Relaxed structures: amorphous In59Hf24Si17 oxide

A learned potential made each cell by melting and quenching, and DFT then relaxed it at 0 K.

A cell of the glass, with its volume free (Hf9In22O63Si6), relaxed in r2SCAN+rVV10:
100
Lattice="10.961 0 0 0 10.961 0 0 0 10.961" pbc="T T T"
In 8.212 0.413 0.146
O 9.005 7.963 0.145
O 2.805 5.763 0.159
O 4.996 1.246 0.313
O 8.041 5.332 0.449
In 5.414 8.593 0.467
O 1.358 9.276 0.69
O 5.633 6.322 0.756
O 0.171 4.02 0.945
In 1.1 1.832 1.25
In 8.941 3.625 1.174
Hf 4.406 4.828 1.183
O 3.592 8.096 1.288
In 10.528 8.739 1.427
O 2.849 3.202 1.467
O 2.694 0.422 1.61
O 9.973 1.666 1.609
In 8.118 6.912 1.791
O 9.12 10.243 1.795
O 6.678 8.388 2.099
In 4.318 1.699 2.215
O 5.539 3.511 2.26
O 10.111 7.019 2.541
Si 9.139 0.662 2.642
O 7.676 1.279 2.573
In 1.534 4.347 2.69
In 2.644 9.443 2.662
O 3.39 5.35 3.015
O 8.663 4.121 3.28
O 4.683 9.41 3.297
O 0.524 9.406 3.404
O 0.896 2.399 3.467
Si 5.989 8.323 3.587
In 6.72 2.654 3.849
O 2.364 7.547 3.957
O 9.842 0.416 4.083
O 5.147 1.27 4.054
O 5.056 7.051 4.145
O 7.536 7.317 4.061
Si 3.552 6.451 4.229
O 0.526 5.04 4.345
In 0.249 7.164 4.269
O 2.841 10.868 4.38
Si 10.583 10.021 4.615
O 6.511 9.429 4.742
In 10.11 3.273 4.762
In 7.861 5.427 4.792
O 6.153 4.338 5.119
O 9.68 8.764 5.075
Hf 4.676 10.446 5.148
In 1.672 1.332 5.202
O 8.255 2.369 5.294
O 3.414 5.639 5.682
O 0.461 10.523 5.917
Hf 7.854 8.582 6.046
O 0.729 2.951 6.154
O 9.42 4.726 6.264
O 0.744 6.999 6.266
O 3.673 9.014 6.363
In 1.43 5.022 6.46
O 7.884 6.584 6.596
O 4.876 0.751 6.685
O 3.552 3.105 6.724
Hf 5.067 4.415 6.755
O 8.281 10.553 6.798
In 1.806 8.584 7.051
In 7.8 1.732 7.167
O 6.192 9.032 7.244
O 2.261 0.971 7.308
Si 3.77 1.633 7.424
Si 8.87 5.608 7.545
O 6.132 3.057 7.794
In 10.142 10.658 7.782
O 9.848 1.72 8.011
In 4.638 7.895 7.994
O 8.664 8.412 7.999
O 5.267 5.852 8.099
In 0.847 2.296 8.31
O 10.083 6.223 8.421
O 1.361 4.285 8.457
O 0.499 9.228 8.516
O 7.905 4.931 8.643
O 2.712 7.362 8.594
O 6.974 0.772 8.841
Hf 7.25 9.682 8.86
O 4.053 1.725 9.009
Hf 10.04 7.993 9.401
O 6.278 7.781 9.586
O 9.209 10.201 9.668
Hf 5.934 2.277 9.832
Hf 6.534 5.739 9.88
O 3.815 9.376 9.891
O 1.368 1.411 10.171
In 1.008 5.079 10.282
In 3.206 0.323 10.427
O 5.34 4.15 10.367
O 0.543 7.062 10.523
Hf 2.451 7.835 10.615
O 7.776 2.42 10.842
O 6.664 10.073 10.761

A cell of the glass, with its volume free (Hf9In22O65Si7), relaxed in r2SCAN+rVV10:
103
Lattice="11.0368 0 0 0 11.0368 0 0 0 11.0368" pbc="T T T"
O 1.836 1.652 0.204
O 3.208 10.229 0.207
O 2.45 4.27 0.273
In 1.173 9.731 0.337
O 7.015 4.155 0.719
O 5.796 10.187 0.664
Hf 9.011 4.886 0.788
In 1.345 6.07 0.772
In 3.783 1.023 0.925
In 9.47 1.295 1.074
O 7.778 6.866 1.12
Hf 8.895 8.603 1.065
O 10.212 3.33 1.161
In 4.094 8.614 1.189
O 10.389 6.12 1.592
O 2.152 7.804 1.556
O 8.523 10.535 1.578
In 1.299 3.143 1.744
O 4.987 6.755 1.75
O 5.616 1.41 2.261
O 1.267 10.269 2.439
O 2.791 1.868 2.582
O 1.761 5.072 2.62
In 6.595 10.644 2.562
In 6.808 3.325 2.916
O 4.821 3.944 2.9
O 8.136 4.968 2.926
O 10.014 8.53 2.873
O 4.628 9.604 2.914
O 11.032 1.659 2.965
O 8.541 2.101 2.989
In 3.709 5.599 3.248
In 6.886 6.686 3.151
O 7.506 8.838 3.223
In 1.172 8.46 3.297
In 10.124 5.814 3.709
Si 9.897 2.478 3.847
In 1.587 0.696 3.908
In 4.309 2.178 4.023
O 10.51 3.919 4.147
Si 8.91 8.594 4.096
O 5.341 6.494 4.475
Si 4.142 9.688 4.479
O 0.556 7.039 4.594
O 8.639 7.067 4.582
O 3.51 0.159 4.671
O 2.928 8.567 4.726
O 6.196 2.593 4.853
O 2.945 5.579 5.246
O 9.374 9.637 5.22
O 5.582 9.771 5.211
O 9.791 1.845 5.346
O 2.639 2.551 5.255
O 0.982 0.071 5.809
Hf 1.868 7.102 6.155
Hf 5.308 6.278 6.451
Hf 2.588 4.044 6.576
O 6.964 4.992 6.573
Hf 10.538 10.134 6.73
Si 10.348 2.334 6.795
Hf 6.074 2.941 6.823
O 4.544 4.355 6.928
In 2.563 0.849 7.044
O 0.864 2.772 7.038
In 5.585 10.779 6.994
O 7.153 1.121 7.119
O 1.131 5.48 7.134
O 4.506 1.683 7.158
O 6.252 7.867 7.152
O 0.666 8.526 7.157
O 3.562 7.13 7.322
O 9.658 3.695 7.401
O 3.659 10.113 7.404
O 10.041 0.963 7.639
O 9.459 6.709 8.009
Hf 8.198 5.013 8.206
O 9.184 9.659 8.215
In 7.854 8.046 8.344
O 7.016 3.373 8.621
O 2.498 3.75 8.746
Hf 0.275 4.303 8.746
O 1.535 0.429 8.819
In 8.277 0.498 8.751
In 3.483 8.652 8.759
In 11.034 7.669 9.043
O 6.252 10.43 9.008
O 7.112 6.246 9.333
O 0.046 2.6 9.659
O 1.799 8.403 9.829
O 9.42 4.695 9.879
O 4.595 5.005 9.934
O 0.739 5.886 9.867
Si 0.849 1.263 10.006
Si 3.449 3.894 10.087
O 5.073 8.254 10.185
Si 6.195 9.498 10.32
In 6.392 2.715 10.434
O 7.684 8.858 10.396
O 4.338 2.481 10.482
O 7.979 1.407 10.574
O 10.804 0.25 10.779
In 5.956 6.092 11.009
O 10.461 8.479 10.966

A cell of the glass, with its volume free (Hf9In22O63Si6), relaxed in r2SCAN+rVV10:
100
Lattice="10.9214 0 0 0 10.9214 0 0 0 10.9214" pbc="T T T"
In 4.042 0.018 0.141
O 8.757 2.665 0.207
Hf 1.14 4.507 0.185
O 2.7 5.764 0.3
O 1.227 8.338 0.347
O 8.336 10.73 0.305
In 7 5.518 1.037
O 2.268 0.369 1.125
O 5.774 3.581 1.067
O 3.9 8.916 1.173
O 6.52 9.099 1.155
O 5.6 0.854 1.324
O 2.599 3.37 1.266
O 0.19 5.973 1.373
O 5.166 6.487 1.359
Si 0.446 7.572 1.545
In 3.949 4.856 1.744
O 0.18 3.579 1.911
O 10.012 8.368 1.946
Hf 7.456 10.619 2.127
O 10.462 0.964 2.206
In 9.178 2.944 2.283
In 2.215 9.623 2.319
O 7.583 1.643 2.444
In 1.623 1.89 2.453
Hf 5.323 8.311 2.594
O 7.678 4.5 2.748
O 7.222 7.145 2.807
Hf 5.716 2.368 2.863
O 1.48 7.721 2.857
In 0.636 4.916 3.447
O 3.906 1.712 3.538
O 6.032 10.062 3.54
O 2.672 5.268 3.617
O 5.115 4.175 3.71
In 9.08 7.73 3.699
O 8.562 9.961 3.757
O 1.608 0.126 3.917
O 3.623 9.179 3.885
Hf 6.595 5.683 4.117
O 4.986 6.906 4.094
In 10.488 10.673 4.085
O 10.028 5.901 4.3
O 1.35 3.001 4.424
In 2.981 7.213 4.425
O 9.33 2.791 4.468
O 6.696 1.898 4.741
In 3.383 3.592 4.944
O 10.664 8.619 4.929
In 3.505 0.208 5.002
Si 7.9 2.834 5.269
O 7.749 6.985 5.316
In 7.101 10.391 5.357
O 7.456 4.382 5.486
O 10.116 0.444 6.025
In 0.01 2.377 5.988
O 1.804 7.187 6.069
In 9.223 5.482 6.189
O 3.947 2.099 6.27
Si 0.457 8.078 6.265
O 5.714 9.109 6.337
O 3.142 4.977 6.596
O 0.041 4.351 6.709
O 8.32 9.292 6.732
O 8.377 2.415 6.771
O 5.374 6.41 6.968
O 3.434 10.428 6.95
Hf 6.969 7.632 7.137
O 6.477 0.576 7.157
O 10.624 6.939 7.188
O 0.676 9.334 7.26
O 1.073 1.732 7.673
Hf 1.374 5.568 7.685
Si 4.223 5.594 7.736
Hf 9.761 10.212 7.842
Si 7.549 1.588 7.9
O 8.153 6.11 7.873
Hf 5.122 10.022 8.056
In 4.593 2.435 8.226
In 1.949 10.595 8.419
O 3.123 6.579 8.527
O 8.651 0.752 8.708
O 4.767 4.417 8.667
O 6.73 2.637 8.812
O 2.003 3.988 8.913
O 6.298 8.584 8.889
Si 1.577 2.439 9.042
O 9.278 8.689 9.133
In 9.539 6.647 9.294
O 2.922 1.531 9.367
O 3.499 9.483 9.427
O 0.143 10.764 9.424
O 5.369 0.579 9.512
O 0.378 5.712 9.511
O 0.56 2.552 10.315
In 3.087 7.645 10.482
In 7.716 8.795 10.468
In 6.816 1.979 10.82
O 8.118 6.707 10.792
In 10.105 0.961 10.894

A cell of the glass, with its volume free (Hf9In22O63Si6), relaxed in r2SCAN+rVV10:
100
Lattice="10.9878 0 0 0 10.9878 0 0 0 10.9878" pbc="T T T"
In 0.295 2.581 0.079
In 4.67 10.705 0.343
O 2.162 3.647 0.423
In 7.689 7.663 0.374
In 9.607 10.565 0.515
O 9.671 7.132 0.621
O 7.364 5.441 0.7
O 3.152 1.232 1.055
In 7.441 2.002 1.294
O 5.601 3.046 1.315
In 2.545 5.497 1.409
In 9.813 5.219 1.486
O 0.406 1.277 1.702
O 9.189 3.103 1.916
Si 1.968 0.934 2.14
O 7.683 8.841 2.055
O 5.145 9.988 2.147
O 8.68 0.409 2.213
In 6.028 4.839 2.26
O 0.772 5.893 2.387
O 2.032 10.377 2.521
O 3.982 5.235 2.935
O 3.247 7.666 2.98
O 5.923 6.87 3.143
Hf 6.838 10.35 3.215
O 2.105 2.067 3.331
O 8.959 5.721 3.307
O 6.509 1.293 3.361
Hf 9.995 1.896 3.432
O 10.275 8.503 3.41
In 1.11 7.519 3.637
In 8.017 7.513 3.593
In 3.645 9.742 3.607
Si 4.378 6.673 3.655
O 6.814 4.217 4.062
O 10.598 0.114 4.317
O 10.608 3.64 4.316
O 4.486 2.789 4.48
Si 9.885 9.656 4.511
O 8.254 9.629 4.567
Si 3.064 2.104 4.65
O 8.503 2.323 4.68
O 5.507 9.803 4.742
Hf 8.719 4.484 4.886
O 3.214 0.505 5.027
Hf 6.367 2.461 5.005
O 2.181 8.991 5.004
O 4.328 6.818 5.284
O 1.481 6.431 5.437
O 7.805 6.743 5.525
O 2.238 2.94 5.786
In 0.823 4.518 5.805
O 10.449 9.077 5.932
In 1.258 10.488 6.153
O 9.891 5.443 6.34
O 7.359 3.79 6.481
In 4.69 10.639 6.535
In 6.082 7.219 6.57
Hf 2.662 7.646 6.578
O 5.734 1.44 6.78
In 9.46 7.494 6.838
O 0.314 1.109 6.946
O 4.523 8.626 7.189
O 2.903 0.276 7.573
O 9.727 3.179 7.68
O 1.618 8.971 7.723
In 2.082 2.238 7.791
O 7.72 8.217 7.806
Si 8.104 3.446 7.864
O 1.104 4.316 7.925
O 9.071 10.494 8.069
O 5.642 6.114 8.239
O 3.034 6.613 8.185
Hf 9.94 1.228 8.429
O 7.876 1.934 8.409
O 6.381 10.315 8.531
O 10.432 7.044 8.624
In 10.236 5.016 8.686
Si 7.847 9.607 8.657
Hf 6.007 1.33 8.921
O 8.037 4.7 8.902
O 3.382 3.303 8.959
In 4.414 7.83 9.235
In 1.983 10.401 9.318
O 0.935 1.365 9.427
In 2.471 5.075 9.378
O 5.881 3.22 9.663
O 4.2 1.075 9.781
Hf 6.188 5.221 9.922
O 8.302 9.344 10.225
O 3.502 9.356 10.275
In 0.245 7.717 10.407
O 9.551 1.396 10.463
O 5.884 7.305 10.537
O 0.343 9.755 10.609
O 10.575 4.462 10.658
O 1.952 6.614 10.715
O 6.58 0.697 10.906
Hf 4.044 2.857 10.89
O 4.315 5.025 10.874

A cell of the glass, with its volume free (Hf9In22O65Si7), relaxed in r2SCAN+rVV10:
103
Lattice="11.0185 0 0 0 11.0185 0 0 0 11.0185" pbc="T T T"
O 6.212 5.856 0.049
O 5.71 3.29 0.121
O 0.831 8.339 0.121
O 2.971 1.617 0.27
O 9.476 7.156 0.606
O 3.081 9.324 0.631
O 8.477 4.417 0.736
O 8.521 1.297 0.873
In 8.294 10.121 0.948
O 3.202 4.226 1.055
In 6.627 1.857 1.301
In 5.093 9.087 1.377
O 5.526 0.129 1.471
O 0.808 0.204 1.526
O 0.292 3.038 1.532
In 7.631 6.542 1.517
O 0.434 5.679 1.573
In 5.076 4.731 1.665
O 7.168 8.593 1.752
Si 10.389 6.852 1.949
In 3.658 1.02 2.098
O 4.705 7.022 2.109
Hf 1.44 9.387 2.214
In 10.188 1.43 2.294
Hf 1.654 4.192 2.38
O 2.131 7.532 2.535
O 10.68 8.285 2.674
O 9.277 10.605 2.717
O 5.244 2.555 2.816
O 6.723 5.13 2.862
O 3.362 10.123 2.885
O 9.304 6.197 3.008
Si 3.458 6.947 3.151
O 2.272 2.321 3.34
O 3.218 5.36 3.541
O 9.39 2.701 3.717
O 0.977 9.931 4.17
O 0.89 4.529 4.263
Hf 9.687 9.444 4.254
In 9.865 4.674 4.352
Si 6.741 5.218 4.501
O 3.694 7.73 4.566
O 6.767 0.835 4.711
Hf 5.272 2.335 4.844
O 7.809 9.352 4.899
In 3.174 9.809 4.908
O 3.712 0.97 4.983
Si 2.443 2.06 4.962
O 5.483 4.343 5.012
O 6.763 6.717 5.006
O 9.774 0.185 5.222
O 7.979 4.415 5.213
In 8.645 1.879 5.466
O 5.281 9.677 5.524
Si 6.751 10.382 5.525
O 3.336 3.293 5.578
Hf 2.337 5.276 5.589
O 1.217 1.668 5.901
O 1.369 6.958 6.001
In 5.209 7.523 5.976
O 9.905 6.104 6.158
O 10.409 8.715 6.174
In 0.377 10.669 6.393
O 6.235 2.449 6.642
O 3.949 5.878 6.649
Si 10.945 7.267 6.664
O 2.325 10.034 6.749
O 9.639 3.151 6.776
O 7.113 10.807 7.096
O 1.438 4.48 7.229
In 8.636 4.931 7.326
In 5.01 4.255 7.391
In 0.395 2.658 7.807
O 5.564 7.883 7.907
O 10.602 0.631 8.021
In 3.062 0.192 8.231
O 6.723 5.106 8.241
O 0.168 7.217 8.312
Hf 6.204 1.348 8.377
O 4.959 10.799 8.605
O 4.616 2.58 8.694
In 1.867 5.904 8.749
Hf 6.64 9.329 8.823
O 2.1 1.912 8.884
O 8.311 8.368 8.967
O 7.651 2.521 9.193
O 3.912 5.067 9.238
O 9.22 4.958 9.323
In 9.127 0.928 9.531
O 2.885 7.601 9.532
O 1.807 10.142 9.536
In 4.959 6.837 9.617
O 7.222 0.04 9.799
In 10.107 8.268 9.883
O 10.626 2.31 9.975
O 1.413 4.349 10.055
Hf 7.359 4.323 10.111
Hf 3.234 3.277 10.152
O 5.646 8.632 10.429
Si 2.206 8.802 10.402
In 1.029 0.846 10.592
O 9.883 10.263 10.601
In 10.452 4.215 10.945
